Relaxed point defects in Ag2MgGeSe4 (Pc)

Each is one defect in a periodic cell, named by the atoms that it adds and removes. Nearby atoms may have rearranged, and its site needn't be the most stable one. Unless it was free, the lattice is the bulk crystal's, which may come from another functional.

Se in place of one Mg atom (Ag12Ge6Mg5Se25, charge +2), relaxed in r2SCAN+rVV10:
48
Lattice="-6.8618 7.1258 0.0088 -6.9025 0 -8.3183 -6.8212 -7.1258 8.336" pbc="T T T"
Mg -10.439 2.247 -6.291
Ag -13.943 4.801 -6.186
Ag -10.38 -1.018 -4.242
Se -6.088 -0.971 -4.188
Ge -13.802 1.219 -4.152
Se -9.292 1.37 -4.189
Ge -6.94 1.222 -4.132
Ag -10.319 6.28 -4.148
Mg -13.762 -2.332 -2.154
Mg -6.92 -2.304 -2.16
Se -13.083 2.325 -2.176
Ag -17.346 2.442 -2.151
Se -6.221 2.351 -2.186
Ag -10.475 2.382 -2.073
Mg -7.001 4.803 -2.117
Se -9.51 -2.267 -2.004
Se -9.564 4.855 -2.017
Se -12.713 -1.357 -0.067
Se -5.869 -1.348 -0.058
Ge -10.356 -1.212 -0.076
Se -16.417 0.926 -0.14
Ge -17.257 -1.398 0.01
Ge -3.513 -1.284 -0.04
Se -9.558 1.008 -0.019
Se -2.704 0.959 -0.017
Se -5.868 5.739 -0.034
Ag -13.818 -6.123 0.119
Ag -13.766 1.066 0.076
Ag -6.932 1.053 0.078
Se -10.363 -4.986 1.83
Se -9.613 4.738 1.929
Se -16.506 -2.369 2.027
Ag -13.941 -2.266 2.042
Se -9.598 -2.299 1.954
Ag -7.04 -2.355 2.081
Mg -10.328 2.271 2.055
Se -12.997 -4.75 2.184
Se -12.913 2.329 2.222
Se -6.1 2.331 2.235
Ag -10.422 -1.1 4.143
Se -6.103 -1.014 4.127
Se -9.23 -5.573 4.19
Se -13.036 -1.018 4.169
Ge -13.698 1.248 4.17
Se -9.278 1.245 4.157
Se -6.182 -4.824 6.179
Ag -10.454 -4.726 6.371
Se -9.455 -2.296 6.356

Se in place of one Mg atom (Ag12Ge6Mg5Se25, charge -2), loosely relaxed in r2SCAN+rVV10:
48
Lattice="-6.8618 7.1258 0.0088 -6.9025 0 -8.3183 -6.8212 -7.1258 8.336" pbc="T T T"
Mg -10.097 2.248 -6.259
Ag -13.842 4.789 -6.197
Se -12.78 2.329 -5.986
Ag -10.493 -1.251 -4.149
Se -6.158 -0.952 -4.143
Ge -7.109 1.25 -4.072
Ge -13.759 1.291 -4.082
Se -9.486 1.181 -4.019
Ag -10.39 6.499 -3.941
Mg -6.898 4.774 -2.321
Se -6.167 2.309 -2.159
Mg -13.819 -2.337 -2.068
Mg -6.922 -2.294 -2.114
Se -13.093 2.357 -2.053
Ag -10.508 2.444 -1.966
Se -9.489 4.866 -2.048
Se -9.486 -2.248 -1.877
Ag -10.634 -4.585 -1.703
Se -16.248 0.705 -0.262
Se -5.816 5.47 -0.156
Ge -17.171 -1.481 -0.132
Se -5.792 -1.299 -0.056
Ge -3.424 -1.224 -0.066
Se -2.644 1.008 -0.147
Se -12.679 -1.276 -0.047
Se -9.484 1.05 0.031
Ag -13.641 -6.329 0.124
Ge -10.292 -1.208 0.121
Ag -6.841 1.146 0.184
Ag -13.7 1.125 0.348
Se -11.251 -5.46 1.134
Se -9.534 4.777 1.909
Se -9.676 -2.426 1.993
Se -16.572 -2.332 2.002
Ag -7.124 -2.281 1.999
Mg -10.25 2.283 2.098
Ag -13.987 -1.964 2.157
Se -13.564 -4.629 2.331
Se -12.766 2.479 2.335
Se -9.246 -5.623 3.47
Ag -10.111 -0.913 4.067
Se -6.204 -0.997 4.185
Se -12.826 -0.846 4.192
Ge -13.858 1.335 4.175
Se -9.215 1.551 4.298
Ag -10.351 -5.089 5.792
Se -6.265 -4.812 6.227
Se -9.494 -2.518 6.206

Se in place of one Mg atom (Ag12Ge6Mg5Se25, charge +1, atomic moments summing to 0.7 μB), loosely relaxed in r2SCAN+rVV10:
48
Lattice="-6.8618 7.1258 0.0088 -6.9025 0 -8.3183 -6.8212 -7.1258 8.336" pbc="T T T"
Mg -10.435 2.246 -6.279
Ag -13.921 4.801 -6.264
Ag -10.425 -1.051 -4.219
Se -6.157 -0.961 -4.213
Ge -6.997 1.253 -4.185
Se -9.351 1.354 -4.161
Ag -10.393 6.218 -4.225
Ge -13.812 1.24 -4.138
Mg -13.753 -2.334 -2.163
Mg -6.927 -2.282 -2.159
Se -13.09 2.347 -2.161
Se -6.242 2.343 -2.215
Mg -6.986 4.807 -2.148
Se -9.496 -2.205 -1.992
Ag -10.486 2.427 -2.049
Ag -17.276 2.493 -2.039
Se -9.559 4.887 -2.032
Se -5.869 -1.352 -0.051
Se -12.693 -1.307 -0.111
Se -16.407 0.904 -0.055
Se -5.847 5.774 -0.083
Ge -17.223 -1.394 -0.048
Ge -3.513 -1.258 -0.048
Ge -10.319 -1.191 -0.014
Se -2.73 0.987 -0.021
Se -9.559 1.054 -0.001
Ag -13.842 -6.095 0.107
Ag -13.741 1.1 0.129
Ag -6.932 1.052 0.062
Se -9.666 -2.44 1.882
Se -9.601 4.77 1.921
Se -10.558 -5.486 2.03
Se -16.491 -2.394 1.97
Ag -13.927 -2.123 2.022
Ag -7.123 -2.359 2.053
Mg -10.304 2.3 2.08
Se -13.084 -4.681 2.183
Se -6.098 2.332 2.238
Se -12.877 2.355 2.272
Ag -10.282 -1.098 4.012
Se -6.145 -1.006 4.101
Se -12.92 -1.023 4.174
Ge -13.621 1.23 4.216
Se -9.281 1.312 4.207
Se -9.128 -5.706 4.269
Se -6.107 -4.803 6.208
Ag -10.483 -4.716 6.326
Se -9.443 -2.302 6.296

Se in place of one Mg atom (Ag12Ge6Mg5Se25, charge -1, atomic moments summing to 0.7 μB), loosely relaxed in r2SCAN+rVV10:
48
Lattice="-6.8618 7.1258 0.0088 -6.9025 0 -8.3183 -6.8212 -7.1258 8.336" pbc="T T T"
Mg -10.148 2.308 -6.242
Ag -13.805 4.766 -6.239
Se -12.793 2.327 -5.997
Ag -10.496 -1.233 -4.155
Se -6.133 -0.917 -4.177
Ge -13.741 1.238 -4.106
Se -9.474 1.203 -4.034
Ge -7.104 1.256 -4.019
Ag -10.38 6.52 -3.871
Mg -6.906 4.79 -2.226
Mg -13.834 -2.351 -2.138
Mg -6.877 -2.291 -2.144
Se -13.135 2.32 -2.074
Se -6.158 2.321 -2.111
Ag -17.326 2.439 -2.134
Ag -10.546 2.414 -1.964
Se -9.495 4.84 -2.006
Se -9.451 -2.28 -1.939
Se -16.345 0.874 -0.218
Ge -17.183 -1.336 -0.083
Se -12.682 -1.3 -0.127
Se -5.776 -1.317 -0.051
Se -2.641 1 -0.077
Se -5.843 5.722 -0.124
Ge -10.303 -1.277 0.047
Ge -3.41 -1.254 -0.019
Se -9.484 0.973 -0.006
Ag -13.697 -6.124 0.25
Ag -6.854 1.107 0.198
Ag -13.788 1.049 0.357
Se -11.375 -5.25 1.301
Se -9.686 -2.561 1.904
Ag -7.13 -2.397 1.948
Se -9.505 4.752 1.943
Se -16.6 -2.256 2.026
Ag -14.056 -1.752 2.047
Mg -10.23 2.272 2.027
Se -12.748 2.403 2.327
Se -13.575 -4.499 2.41
Se -9.142 -5.592 3.661
Ag -10.158 -1.156 4.064
Se -6.195 -1.045 4.108
Se -9.205 1.311 4.134
Se -12.853 -0.918 4.196
Ge -13.75 1.305 4.225
Ag -10.34 -5.098 5.92
Se -6.154 -4.795 6.229
Se -9.51 -2.498 6.327

Se in place of one Ge atom (Ag12Ge5Mg6Se25, charge +2), relaxed in r2SCAN+rVV10:
48
Lattice="-6.8618 7.1258 0.0088 -6.9025 0 -8.3183 -6.8212 -7.1258 8.336" pbc="T T T"
Mg -10.404 2.27 -6.302
Ag -13.999 4.792 -6.221
Ag -10.448 -1.171 -4.216
Se -6.095 -1.027 -4.25
Ag -10.363 6.108 -4.248
Ge -13.809 1.228 -4.142
Se -9.386 1.208 -4.141
Se -6.953 1.293 -4.134
Mg -6.924 -2.353 -2.162
Se -13.037 2.299 -2.16
Mg -13.837 -2.335 -2.129
Ag -17.298 2.407 -2.07
Ag -10.449 2.411 -2.113
Mg -6.974 4.866 -2.128
Se -9.499 -2.298 -1.996
Se -6.157 2.379 -2.029
Se -9.556 4.85 -2.027
Se -12.685 -1.279 -0.11
Se -5.88 -1.309 -0.098
Ge -3.522 -1.278 -0.054
Ag -13.771 -6.079 0.029
Ge -17.217 -1.271 -0.011
Ge -10.316 -1.248 -0.04
Se -2.697 0.944 0
Se -16.472 0.986 -0.007
Se -9.572 1.004 -0.039
Se -5.86 5.758 -0.031
Ag -13.851 1.081 0.091
Ag -6.967 1.075 0.169
Se -16.449 -2.395 1.941
Se -9.603 -2.358 1.93
Se -9.654 4.687 1.896
Mg -10.357 -4.821 2.021
Ag -13.827 -2.253 1.99
Ag -7.002 -2.346 2.031
Mg -10.373 2.209 2.05
Se -12.99 -4.719 2.095
Se -12.954 2.315 2.245
Se -6.067 2.366 2.275
Ag -10.367 -1.064 4.133
Se -6.14 -1.021 4.131
Se -9.285 -5.745 4.156
Se -12.998 -0.997 4.151
Ge -13.783 1.243 4.185
Se -9.261 1.314 4.167
Se -6.14 -4.798 6.147
Ag -10.411 -4.766 6.301
Se -9.515 -2.298 6.338

Ag in place of one Se atom (Ag13Ge6Mg6Se23, charge +1), loosely relaxed in r2SCAN+rVV10:
48
Lattice="-6.8618 7.1258 0.0088 -6.9025 0 -8.3183 -6.8212 -7.1258 8.336" pbc="T T T"
Se -12.772 5.944 -8.149
Mg -10.461 2.303 -6.343
Ag -13.98 4.845 -6.034
Se -9.173 1.465 -4.365
Ge -6.748 1.647 -4.28
Se -6.173 -0.733 -4.157
Ge -13.82 1.306 -4.18
Se -12.947 -0.91 -4.069
Ag -10.283 -0.865 -4.033
Ag -10.498 5.924 -4.011
Ag -17.305 2.454 -2.356
Ag -10.467 2.269 -2.288
Mg -6.918 -2.135 -2.203
Se -13.087 2.457 -2.242
Mg -13.908 -2.255 -2.15
Se -6.392 2.341 -1.965
Se -9.493 -2.307 -1.913
Se -9.576 4.759 -1.842
Mg -6.992 4.81 -1.832
Se -16.428 0.965 -0.279
Ag -13.761 0.851 -0.229
Se -2.939 1.019 -0.151
Se -9.729 0.953 -0.059
Se -12.766 -1.56 0.024
Se -5.95 -1.485 0.048
Ge -10.409 -1.307 0.006
Ge -3.59 -1.269 0.047
Ge -17.224 -1.246 0.062
Ag -7.097 0.878 0.182
Mg -8.88 -4.845 1.718
Se -16.492 -2.357 2.029
Se -2.829 -2.324 2.042
Mg -10.411 2.342 1.967
Se -9.753 -2.446 2.06
Ag -13.943 -2.176 2.234
Se -13.077 2.201 2.182
Se -6.145 2.361 2.175
Ag -7.054 -2.326 2.306
Ag -11.789 -3.929 3.083
Se -9.291 -5.908 3.998
Se -9.291 1.221 3.985
Ge -13.794 1.179 4.256
Se -12.982 -1.064 4.376
Ag -10.349 -1.112 4.471
Ag -10.691 -4.842 5.908
Se -6.128 -4.701 6.083
Se -9.527 -2.495 6.515
Ag -7.223 -6.216 7.926

Ag in place of one Se atom (Ag13Ge6Mg6Se23, charge +3), relaxed in r2SCAN+rVV10:
48
Lattice="-6.8618 7.1258 0.0088 -6.9025 0 -8.3183 -6.8212 -7.1258 8.336" pbc="T T T"
Mg -11.026 2.579 -7.007
Ag -13.925 5.087 -6.141
Ag -10.001 6.07 -4.354
Ge -13.925 1.193 -4.256
Ag -10.557 -1.261 -4.207
Se -5.803 -1.014 -4.163
Ge -6.634 1.179 -4.041
Ag -8.642 0.483 -2.536
Mg -13.9 -2.297 -2.283
Se -13.149 2.228 -2.27
Mg -6.794 -2.418 -2.219
Mg -6.903 4.848 -2.178
Se -9.427 -2.154 -2.078
Se -5.913 2.402 -2.138
Ag -17.298 2.469 -2.08
Se -9.489 4.788 -2.018
Ag -10.647 2.477 -1.802
Se -12.795 -1.329 -0.198
Se -5.85 -1.363 -0.118
Ge -10.459 -1.324 -0.059
Ge -3.497 -1.286 -0.066
Ge -17.244 -1.14 -0.106
Ag -6.924 1.014 -0.093
Se -5.876 5.797 -0.075
Ag -13.652 -5.98 -0.001
Se -9.605 0.931 -0.005
Se -16.461 1.086 0.012
Ag -13.822 1.084 0.101
Se -2.596 0.888 0.244
Se -9.688 -2.459 1.846
Se -16.514 -2.416 1.787
Ag -7.117 -2.422 1.91
Ag -13.925 -2.253 1.948
Se -9.588 4.789 1.928
Mg -10.517 -4.904 2.091
Mg -10.341 2.323 2.08
Se -6.487 2.433 2.107
Se -12.921 2.339 2.212
Se -13.128 -4.768 2.287
Ag -10.486 -1.079 3.925
Se -6.214 -1.013 3.955
Se -13.091 -0.971 4.083
Ge -13.786 1.29 4.149
Se -9.303 -5.664 4.236
Se -9.377 1.257 4.169
Se -6.142 -4.725 6.094
Se -9.595 -2.189 6.217
Ag -10.042 -4.688 6.616

Ag in place of one Se atom (Ag13Ge6Mg6Se23, charge -1), loosely relaxed in r2SCAN+rVV10:
48
Lattice="-6.8618 7.1258 0.0088 -6.9025 0 -8.3183 -6.8212 -7.1258 8.336" pbc="T T T"
Mg -10.717 2.256 -5.996
Ag -13.998 4.905 -6.036
Ag -8.634 2.873 -4.263
Ge -7.043 0.701 -4.24
Ge -13.954 1.247 -4.188
Ag -9.877 5.806 -4.175
Se -12.841 -0.845 -4.072
Ag -9.748 0.176 -4.142
Se -12.566 5.818 -4.037
Ag -10.733 2.349 -2.685
Se -6.251 2.237 -2.355
Mg -13.82 -2.244 -2.156
Se -9.541 -1.969 -2.156
Se -13.273 2.289 -2.152
Ag -17.236 2.646 -2.179
Mg -6.932 -2.316 -2.081
Mg -6.939 4.699 -2.078
Se -9.514 4.671 -1.753
Ag -7.159 1.05 -0.159
Se -9.822 1.172 -0.176
Ge -17.249 -1.223 -0.099
Ge -10.376 -1.144 -0.073
Se -16.506 1.049 -0.097
Ag -13.833 -6.082 -0.032
Se -5.877 -1.313 0.023
Se -5.893 5.728 -0.01
Se -12.731 -1.511 0.058
Ge -3.497 -1.164 0.088
Ag -13.885 0.844 0.1
Se -2.755 1.079 0.176
Se -16.476 -2.506 1.792
Se -9.493 -2.356 1.802
Mg -10.34 -4.825 2.028
Mg -10.345 2.467 2.025
Se -6.361 2.304 2.119
Se -12.873 -5.066 2.223
Se -2.851 -2.108 2.189
Se -12.965 2.285 2.181
Ag -13.871 -2.655 2.293
Ag -6.871 -2.293 2.299
Ag -10.39 -1.213 4.009
Se -9.423 1.258 4.085
Se -9.279 -5.832 4.161
Se -13.021 -1.018 4.218
Ge -13.77 1.26 4.171
Se -6.132 -4.735 6.104
Se -9.517 -2.31 6.267
Ag -10.469 -4.819 6.351

Ag in place of one Se atom (Ag13Ge6Mg6Se23, charge -3), loosely relaxed in r2SCAN+rVV10:
48
Lattice="-6.8618 7.1258 0.0088 -6.9025 0 -8.3183 -6.8212 -7.1258 8.336" pbc="T T T"
Se -9.882 4.499 -6.42
Mg -10.814 1.915 -6.27
Ag -13.991 5.022 -6.244
Ag -9.084 2.592 -4.369
Ag -10.235 6.105 -4.262
Ag -10.208 0.067 -4.24
Ge -13.995 1.274 -4.156
Se -5.996 -1.019 -4.121
Se -12.958 -0.864 -4.094
Ge -6.945 1.235 -4.006
Se -9.298 4.478 -2.461
Ag -10.772 2.105 -2.371
Mg -6.812 4.631 -2.267
Se -9.65 -1.898 -2.155
Se -13.35 2.415 -2.166
Ag -10.353 -4.434 -2.133
Mg -13.77 -2.27 -2.131
Mg -7.023 -2.172 -2.117
Se -5.824 2.288 -2.066
Se -5.901 5.823 -0.173
Ge -17.238 -1.31 -0.059
Se -5.834 -1.278 -0.094
Se -16.468 1 -0.124
Ag -7.174 1.003 -0.14
Ge -10.413 -1.116 -0.035
Se -9.806 1.212 -0.008
Ge -3.302 -1.668 0.086
Se -12.788 -1.418 0.074
Ag -13.84 0.988 0.118
Ag -13.727 -5.968 0.24
Se -2.599 0.754 0.188
Se -9.488 -2.308 1.829
Mg -10.171 -4.788 1.942
Ag -14.12 -2.72 2.149
Ag -6.876 -2.178 2.1
Se -6.443 2.347 2.143
Se -12.909 2.377 2.208
Mg -10.295 2.533 2.204
Se -12.646 -4.848 2.336
Se -2.797 -2.177 2.621
Se -12.993 -1.022 4.022
Se -9.179 -5.741 4.097
Ag -10.398 -1.3 4.09
Ge -13.679 1.25 4.155
Se -9.458 1.165 4.189
Se -6.109 -4.768 6.141
Se -9.439 -2.362 6.302
Ag -10.055 -4.959 6.47

Ag in place of one Se atom (Ag13Ge6Mg6Se23, charge +2, atomic moments summing to 0.7 μB), relaxed in r2SCAN+rVV10:
48
Lattice="-6.8618 7.1258 0.0088 -6.9025 0 -8.3183 -6.8212 -7.1258 8.336" pbc="T T T"
Mg -11.097 2.693 -7.223
Ag -13.89 5.068 -6.123
Ge -13.904 1.223 -4.266
Ag -10.057 6.092 -4.337
Ag -10.551 -1.338 -4.199
Se -5.833 -0.986 -4.148
Ge -6.882 1.165 -4.025
Ag -8.847 0.472 -2.623
Se -13.182 2.256 -2.256
Mg -6.79 -2.365 -2.237
Mg -13.845 -2.301 -2.25
Se -5.895 2.412 -2.196
Mg -6.883 4.803 -2.175
Ag -17.293 2.427 -2.105
Se -9.433 -2.197 -2.028
Se -9.477 4.811 -2.008
Ag -10.686 2.532 -1.776
Ag -6.94 1.048 -0.193
Se -12.78 -1.345 -0.142
Se -5.839 -1.341 -0.117
Ge -3.483 -1.234 -0.074
Ge -17.198 -1.137 -0.083
Se -5.83 5.749 -0.081
Ag -13.64 -6.038 0.048
Ge -10.443 -1.326 -0.021
Se -9.607 0.935 -0.019
Se -16.458 1.101 0.027
Ag -13.828 1.064 0.118
Se -2.585 0.935 0.231
Se -16.504 -2.422 1.807
Se -9.659 -2.459 1.883
Ag -7.08 -2.396 1.928
Se -9.564 4.813 1.908
Ag -13.911 -2.35 1.993
Mg -10.522 -4.9 2.119
Mg -10.315 2.356 2.063
Se -6.498 2.421 2.062
Se -12.893 2.339 2.213
Se -13.092 -4.82 2.3
Ag -10.482 -1.098 3.984
Se -6.199 -0.995 3.991
Se -13.078 -0.986 4.09
Se -9.361 1.256 4.133
Se -9.26 -5.677 4.225
Ge -13.751 1.281 4.158
Se -6.132 -4.749 6.119
Se -9.523 -2.182 6.252
Ag -10.075 -4.697 6.558

Ag in place of one Se atom (Ag13Ge6Mg6Se23, charge -2, atomic moments summing to 0.6 μB), loosely relaxed in r2SCAN+rVV10:
48
Lattice="-6.8618 7.1258 0.0088 -6.9025 0 -8.3183 -6.8212 -7.1258 8.336" pbc="T T T"
Se -9.847 4.56 -6.418
Mg -10.835 2.048 -6.198
Ag -13.974 5.016 -6.231
Ag -9.037 2.628 -4.316
Ag -10.169 0.048 -4.243
Ge -14.003 1.264 -4.158
Ag -10.178 6.041 -4.187
Se -5.954 -1.099 -4.108
Se -12.925 -0.857 -4.082
Ge -6.955 1.13 -4.058
Ag -10.781 2.087 -2.386
Se -9.607 -1.934 -2.158
Se -13.35 2.367 -2.152
Se -9.409 4.484 -2.193
Mg -6.871 4.627 -2.224
Ag -10.357 -4.454 -2.127
Mg -13.769 -2.272 -2.13
Mg -6.987 -2.225 -2.105
Se -5.885 2.275 -2.135
Ag -7.114 1.016 -0.152
Se -5.888 5.791 -0.158
Ge -17.23 -1.277 -0.064
Ge -10.407 -1.151 -0.054
Se -16.464 1.012 -0.107
Se -9.769 1.152 -0.056
Ge -3.358 -1.365 -0.002
Se -5.83 -1.315 -0.049
Se -12.765 -1.464 0.082
Ag -13.84 0.925 0.129
Ag -13.691 -6 0.177
Se -2.602 0.954 0.214
Se -9.464 -2.321 1.803
Mg -10.188 -4.798 1.971
Se -6.462 2.344 2.144
Mg -10.31 2.495 2.124
Ag -14.095 -2.737 2.198
Ag -6.853 -2.23 2.178
Se -12.918 2.336 2.206
Se -12.675 -4.893 2.317
Se -2.831 -2.137 2.307
Ag -10.408 -1.267 4.044
Se -9.198 -5.769 4.125
Se -13.018 -1.046 4.07
Ge -13.699 1.233 4.167
Se -9.466 1.206 4.159
Se -6.107 -4.768 6.131
Se -9.441 -2.3 6.288
Ag -10.121 -4.865 6.437

Ag in place of one Mg atom (Ag13Ge6Mg5Se24, charge -1), relaxed in r2SCAN+rVV10:
48
Lattice="-6.8618 7.1258 0.0088 -6.9025 0 -8.3183 -6.8212 -7.1258 8.336" pbc="T T T"
Mg -10.382 2.278 -6.287
Ag -13.909 4.809 -6.259
Ag -10.406 -1.074 -4.212
Se -6.173 -0.981 -4.17
Ge -13.802 1.257 -4.155
Se -9.351 1.329 -4.167
Ge -6.979 1.264 -4.191
Ag -10.391 6.09 -4.244
Se -13.081 2.349 -2.173
Se -6.233 2.326 -2.191
Mg -6.932 4.804 -2.153
Mg -13.821 -2.319 -2.113
Mg -6.953 -2.304 -2.146
Ag -10.482 2.422 -2.071
Se -9.517 -2.267 -1.982
Ag -17.306 2.391 -2.035
Se -9.514 4.858 -1.998
Se -5.847 -1.355 -0.062
Ge -17.197 -1.235 -0.069
Se -5.844 5.783 -0.086
Se -12.693 -1.363 -0.049
Ge -3.487 -1.26 -0.041
Ge -10.327 -1.248 0.002
Se -16.404 0.962 -0.039
Se -9.586 1.018 -0.025
Se -2.715 0.978 -0.011
Ag -13.803 -6.062 0.071
Ag -13.8 1.019 0.093
Ag -6.959 1.044 0.071
Se -16.495 -2.384 1.906
Se -9.603 -2.373 1.926
Se -9.607 4.726 1.923
Ag -10.433 -4.878 2.034
Mg -10.381 2.261 2.038
Ag -13.908 -2.304 2.104
Ag -7.031 -2.324 2.077
Se -13.019 -4.78 2.225
Se -6.056 2.323 2.217
Se -12.937 2.317 2.254
Ag -10.315 -1.043 4.085
Se -9.257 1.371 4.142
Se -9.246 -5.796 4.176
Se -12.946 -0.991 4.174
Se -6.131 -0.987 4.17
Ge -13.783 1.235 4.209
Se -6.137 -4.769 6.15
Ag -10.446 -4.775 6.261
Se -9.492 -2.323 6.306

Mg in place of one Se atom (Ag12Ge6Mg7Se23, charge +2), loosely relaxed in r2SCAN+rVV10:
48
Lattice="-6.8618 7.1258 0.0088 -6.9025 0 -8.3183 -6.8212 -7.1258 8.336" pbc="T T T"
Mg -11.043 2.551 -6.891
Ag -14.221 5.292 -5.875
Ag -10.41 -1.252 -4.191
Ag -10.319 6.045 -4.224
Ge -13.876 1.246 -4.084
Se -6.066 -0.789 -4.002
Ge -7.451 1.251 -3.84
Mg -13.728 -2.214 -2.284
Mg -6.885 -2.305 -2.162
Se -6.064 2.436 -2.153
Se -13.105 2.302 -2.102
Se -9.5 -2.231 -1.967
Se -9.547 4.768 -1.979
Ag -17.254 2.446 -1.908
Mg -6.959 4.766 -1.883
Ag -10.533 2.321 -1.843
Ag -14.88 -3.976 -0.123
Se -12.743 -1.398 -0.027
Ge -3.617 -1.381 -0.031
Ge -10.329 -1.281 0.031
Se -5.952 -1.226 -0.03
Ge -17.126 -1.144 -0.001
Se -9.465 0.918 0.049
Ag -6.767 1.331 0.084
Ag -13.806 1.038 0.169
Se -16.45 1.087 0.192
Se -5.713 5.551 0.219
Ag -13.544 -6.325 0.322
Se -2.623 0.769 0.414
Se -16.303 -2.45 1.888
Se -9.612 -2.487 1.944
Se -9.712 4.631 1.921
Ag -7.016 -2.531 1.95
Mg -10.293 2.123 2.142
Mg -13.69 -2.285 2.248
Mg -10.562 -4.893 2.266
Se -12.884 2.237 2.33
Se -13.123 -4.759 2.425
Se -6.448 2.611 2.371
Ag -10.416 -1.157 4.039
Se -6.102 -0.931 3.981
Se -9.342 1.224 4.318
Ge -13.822 1.286 4.278
Se -9.315 -5.75 4.358
Se -13.056 -1.002 4.364
Se -6.127 -4.774 6.243
Se -9.456 -2.288 6.385
Ag -10.309 -4.908 6.696

Mg in place of one Se atom (Ag12Ge6Mg7Se23, charge +4), relaxed in r2SCAN+rVV10:
48
Lattice="-6.8618 7.1258 0.0088 -6.9025 0 -8.3183 -6.8212 -7.1258 8.336" pbc="T T T"
Mg -10.986 2.442 -6.669
Ag -14.189 5.406 -6.096
Se -13.309 2.727 -5.807
Ag -10.028 5.883 -4.254
Ag -10.762 -1.415 -4.086
Se -5.883 -1.006 -4.082
Ge -13.964 1.286 -4.028
Ge -6.287 1.234 -3.864
Mg -13.749 -2.195 -2.36
Mg -6.926 -2.345 -2.067
Se -9.507 -2.151 -1.999
Se -13.313 2.262 -1.971
Mg -7.037 4.831 -1.999
Se -6.198 2.355 -1.891
Ag -17.246 2.549 -1.919
Se -9.588 4.7 -1.9
Ag -10.813 2.411 -1.629
Ag -14.918 -3.87 -0.254
Se -12.749 -1.453 -0.077
Ge -17.163 -1.193 -0.059
Se -5.932 -1.167 -0.057
Ge -3.596 -1.35 0.029
Ge -10.343 -1.25 0.012
Se -16.451 1.021 0.083
Se -9.54 0.968 0.051
Se -5.762 5.534 0.088
Ag -13.639 -6.328 0.229
Se -2.659 0.839 0.317
Ag -13.834 0.917 0.333
Ag -6.934 1.176 0.517
Ag -7.067 -2.573 1.778
Se -16.27 -2.536 1.81
Se -9.641 -2.443 1.928
Se -9.726 4.731 2.025
Mg -10.314 2.208 2.146
Mg -10.341 -4.887 2.153
Mg -13.668 -2.197 2.208
Se -13.001 -4.781 2.406
Se -12.908 2.269 2.374
Se -6.325 -0.915 3.863
Ag -10.378 -1.09 4.007
Se -9.319 -5.83 4.319
Se -13.013 -0.985 4.326
Ge -13.815 1.295 4.314
Se -9.421 1.295 4.319
Se -6.126 -4.753 6.276
Se -9.513 -2.291 6.295
Ag -10.318 -4.841 6.574

Mg in place of one Se atom (Ag12Ge6Mg7Se23, charge -2), relaxed in r2SCAN+rVV10:
48
Lattice="-6.8618 7.1258 0.0088 -6.9025 0 -8.3183 -6.8212 -7.1258 8.336" pbc="T T T"
Ag -13.981 4.958 -6.573
Mg -10.356 2.394 -5.837
Ag -10.467 5.938 -4.656
Ge -6.89 1.43 -4.416
Se -6.222 -0.955 -4.343
Ag -10.42 -1.271 -4.241
Ge -13.835 1.443 -4.204
Se -13.064 -0.804 -4.06
Se -9.283 1.086 -3.961
Mg -6.961 -2.169 -2.253
Se -6.18 2.33 -2.154
Se -13.08 2.458 -2.191
Ag -10.426 2.523 -2.119
Mg -7.037 4.789 -2.107
Se -9.658 5.021 -2.096
Mg -13.935 -2.039 -1.982
Se -9.544 -2.364 -1.926
Ag -17.489 2.298 -1.81
Ag -13.776 0.76 -0.212
Se -5.964 -1.334 -0.057
Se -16.411 0.745 -0.123
Ge -10.403 -1.291 -0.011
Ge -3.594 -1.284 -0.037
Se -9.694 0.987 0.005
Ge -17.538 -1.554 0.115
Ag -7.026 1.103 0.104
Se -12.73 -1.6 0.266
Se -2.954 0.971 0.367
Mg -8.985 -4.818 1.703
Se -9.725 4.595 1.862
Se -9.542 -2.31 1.994
Mg -10.662 2.203 2.006
Se -15.881 -2.644 2.058
Se -13.234 2.175 2.135
Ag -6.872 -2.317 2.239
Se -6.055 2.488 2.185
Ag -13.485 -3.626 2.429
Se -9.789 -5.664 3.96
Se -12.793 -1.593 4.005
Se -9.307 1.686 4.149
Ag -10.367 -0.61 4.239
Mg -11.139 -3.474 4.299
Ge -14.021 1.018 4.355
Se -6.146 -4.347 5.831
Se -9.549 -2.315 6.163
Ag -10.223 -4.873 6.549
Ag -7.523 -5.684 7.528
Se -13.101 -0.781 8.041

Mg in place of one Se atom (Ag12Ge6Mg7Se23, charge -4), loosely relaxed in r2SCAN+rVV10:
48
Lattice="-6.8618 7.1258 0.0088 -6.9025 0 -8.3183 -6.8212 -7.1258 8.336" pbc="T T T"
Ag -13.717 4.471 -6.299
Mg -10.237 2.279 -6.006
Se -6.299 -1.164 -4.103
Ge -13.782 1.161 -4.147
Ag -10.585 6.156 -4.101
Ag -10.504 -1.076 -4.015
Ge -6.933 1.118 -4.012
Se -9.31 1.338 -3.722
Ag -17.431 1.961 -2.253
Se -12.96 2.243 -2.201
Se -6.055 2.438 -2.215
Mg -7.012 4.846 -2.219
Mg -13.687 -2.453 -2.137
Se -9.775 -2.636 -1.973
Mg -7.197 -2.489 -1.986
Se -9.499 5.15 -1.937
Mg -9.005 0.542 -1.078
Ag -10.294 2.917 -0.788
Se -6.808 -0.599 -0.417
Se -5.795 5.716 -0.095
Ag -13.921 -6.193 -0.04
Ge -17.155 -1.315 0.006
Se -16.444 0.953 0.044
Se -12.828 -1.601 0.05
Ge -10.411 -1.333 0.052
Ag -13.785 0.852 0.102
Ag -7.649 2.484 0.078
Ge -3.854 -1.184 0.177
Se -2.767 1.131 0.186
Se -12.247 2.683 1.181
Ag -6.915 -2.336 1.534
Mg -9.789 2.651 1.833
Se -9.589 -2.637 1.932
Mg -10.514 -4.988 2.143
Se -16.507 -2.341 2.07
Se -2.434 -2.009 2.155
Se -5.878 2.044 2.204
Se -13.102 -5.014 2.27
Ag -13.899 -2.477 2.292
Ge -13.702 1.422 3.778
Se -9.253 1.211 3.889
Ag -10.397 -1.225 4.021
Se -6.223 -1.147 4.042
Se -9.334 -5.802 4.174
Se -12.973 -0.979 4.177
Se -6.248 -4.917 6.093
Se -9.379 -2.222 6.336
Ag -10.237 -4.712 6.363
